Relaxed crystal structures

SnVO(PO4) (P-1), relaxed in r2SCAN:
{"group": "P-1", "cell": {"a": 5.266, "b": 6.565, "c": 6.86, "alpha": 112.99, "beta": 107.61, "gamma": 95.43}, "sites": [["Sn", "2i", 0.0987, 0.2788, 0.0323], ["V", "2i", 0.3421, 0.8658, 0.7418], ["P", "2i", 0.3243, 0.3073, 0.6037], ["O", "2i", 0.0684, 0.2631, 0.3958], ["O", "2i", 0.2635, 0.1663, 0.7265], ["O", "2i", 0.2772, 1.0029, 0.0379], ["O", "2i", 0.4078, 0.5645, 0.7711], ["O", "2i", 0.4361, 0.7584, 0.4703]]}

GaVO3 (R-3), relaxed in r2SCAN:
{"group": "R-3", "cell": {"a": 5.007, "c": 13.669}, "sites": [["Ga", "6c", 0, 0, 0.3559], ["V", "6c", 0, 0, 0.1505], ["O", "18f", 0.3042, -0.0024, 0.2513]]}

Cr2VO5 (C2/c), relaxed in r2SCAN:
{"group": "C2/c", "cell": {"a": 9.699, "b": 4.976, "c": 7.105, "beta": 112.27}, "sites": [["V", "4a", 0, 0, 0], ["Cr", "8f", 0.1211, 0.492, 0.2131], ["O", "8f", 0.9153, 0.3383, 0.0527], ["O", "8f", 0.185, 0.1416, 0.1499], ["O", "4e", 0, 0.8028, 0.25]]}

CrNbVO6 (P42nm), relaxed in r2SCAN:
{"group": "P4_2nm", "cell": {"a": 4.582, "c": 8.959}, "sites": [["Cr", "2a", 0, 0, 0], ["V", "2a", 0, 0, 0.3322], ["Nb", "2a", 0, 0, 0.6636], ["O", "4c", 0.3015, 0.3015, 0.0017], ["O", "4c", 0.2949, 0.2949, 0.3352], ["O", "4c", 0.3077, 0.3077, 0.6698]]}

CrNbVO6 (P312), relaxed in PBE:
{"group": "P312", "cell": {"a": 4.989, "c": 4.387}, "sites": [["Cr", "1a", 0, 0, 0], ["V", "1d", "1/3", "2/3", 0.5], ["Nb", "1f", "2/3", "1/3", 0.5], ["O", "6l", 0.3314, -0.009, 0.2579]]}

CrV(BO3)2 (R-3), relaxed in r2SCAN:
{"group": "R-3", "cell": {"a": 4.598, "c": 14.417}, "sites": [["Cr", "3a", 0, 0, 0], ["V", "3b", 0, 0, 0.5], ["B", "6c", 0, 0, 0.2515], ["O", "18f", 0.3003, 0.0019, 0.251]]}

TiV(BO3)2 (R-3), relaxed in r2SCAN:
{"group": "R-3", "cell": {"a": 4.658, "c": 14.662}, "sites": [["Ti", "3a", 0, 0, 0], ["V", "3b", 0, 0, 0.5], ["B", "6c", 0, 0, 0.2526], ["O", "18f", 0.0122, 0.3017, 0.7474]]}

CrNbVO6 (Cm), relaxed in r2SCAN:
{"group": "Cm", "cell": {"a": 8.85, "b": 6.472, "c": 7.197, "beta": 113.06}, "sites": [["Cr", "2a", 0, 0, 0], ["Cr", "2a", -0.001, 0, 0.4965], ["Nb", "2a", 0.3357, 0, 0.3435], ["Nb", "2a", 0.3319, 0, 0.8446], ["V", "2a", 0.6818, 0, 0.6473], ["V", "2a", 0.6796, 0, 0.144], ["O", "2a", 0.8988, 0, 0.1981], ["O", "2a", 0.1043, 0, 0.7981], ["O", "2a", 0.2305, 0, 0.5324], ["O", "2a", 0.4397, 0, 0.1295], ["O", "2a", 0.5726, 0, 0.8626], ["O", "2a", 0.7673, 0, 0.4635], ["O", "4b", 0.0018, 0.302, 0.4969], ["O", "4b", 0.3357, 0.307, 0.8275], ["O", "4b", 0.671, 0.2959, 0.1647]]}

CrNbVO6 (P42nm), relaxed in PBE+U:
{"group": "P4_2nm", "cell": {"a": 4.628, "c": 9.058}, "sites": [["Cr", "2a", 0, 0, 0], ["V", "2a", 0, 0, 0.3313], ["Nb", "2a", 0, 0, 0.6639], ["O", "4c", 0.3038, 0.3038, 0.0016], ["O", "4c", 0.295, 0.295, 0.3324], ["O", "4c", 0.3073, 0.3073, 0.6697]]}
